Relaxed structures: Fm-3m BaS(100) on R-3m RbLaSe2(10-14)

2 cells of BaS(100) on 1 of RbLaSe2(10-14), with [011] along [1-210]; the film is strained by +4.1% and −1.6% in the plane and −0.2% along its normal. The learned potential PET-MAD placed the film on the substrate, for up to three pairs of terminations. DFT then relaxed up to 6 Å on each side of the interface, with the rest of the substrate held and the rest of the film rigid, and the same atoms of each slab alone.

The interface (12 Ba, 6 La, 6 Rb, 12 S and 12 Se atoms), relaxed in r2SCAN+rVV10:
48
Lattice="4.4428 0 0 0 9.4079 0 0 0 50.4" pbc="T T F"
Se 0 1.649 7.558
Rb 2.224 8.343 7.638
La 2.22 3.541 7.939
Se 4.439 5.635 7.946
Se 2.219 3.689 10.842
Rb 4.442 1.017 10.944
La 4.44 5.773 10.934
Se 2.215 7.802 11.132
Se 0 5.765 13.974
Rb 2.221 3.114 14.169
La 2.221 7.818 14.169
Se 0 0.463 14.363
Se 2.221 7.863 17.199
La 0 0.508 17.394
Rb 0 5.212 17.394
Se 2.221 2.561 17.589
Se 0.007 0.526 20.408
La 2.228 2.576 20.62
Rb 2.232 7.254 20.553
Se 0.008 4.598 20.826
Se 2.232 2.608 23.698
Rb 0.01 9.34 23.753
La 0.012 4.712 23.869
Se 2.233 6.699 23.865
S 0.015 4.621 26.86
Ba 2.238 2.234 26.975
Ba 2.238 7.051 27.028
S 0.017 9.356 27.086
Ba 0.02 4.628 30.149
S 2.241 2.303 30.164
S 2.241 6.962 30.19
Ba 0.02 9.344 30.189
Ba 2.242 2.28 33.355
S 0.02 4.632 33.355
Ba 2.242 6.984 33.355
S 0.02 9.336 33.355
S 2.242 2.28 36.541
Ba 0.02 4.632 36.541
S 2.242 6.984 36.541
Ba 0.02 9.336 36.541
Ba 2.246 2.284 39.736
S 0.021 4.637 39.743
Ba 2.246 6.988 39.736
S 0.021 9.341 39.743
Ba 0.025 4.632 42.848
Ba 0.025 9.336 42.848
S 2.244 2.282 42.852
S 2.244 6.986 42.852

The strained slab of Fm-3m BaS(100) alone (12 Ba and 12 S atoms), relaxed in r2SCAN+rVV10:
24
Lattice="4.4428 0 0 0 9.4079 0 0 0 30.24" pbc="T T F"
Ba 2.252 2.27 7.214
S 0.025 4.626 7.217
Ba 2.248 6.973 7.212
S 0.028 9.333 7.215
S 2.242 2.275 10.324
Ba 0.025 4.624 10.33
S 2.242 6.979 10.324
Ba 0.024 9.329 10.331
Ba 2.246 2.271 13.531
S 0.025 4.623 13.531
Ba 2.246 6.975 13.531
S 0.025 9.327 13.531
S 2.246 2.271 16.717
Ba 0.025 4.623 16.717
S 2.246 6.975 16.717
Ba 0.025 9.327 16.717
Ba 2.251 2.275 19.912
S 0.025 4.628 19.919
Ba 2.251 6.979 19.912
S 0.025 9.332 19.919
S 2.249 2.273 23.028
Ba 0.029 4.623 23.024
S 2.249 6.977 23.028
Ba 0.029 9.327 23.024
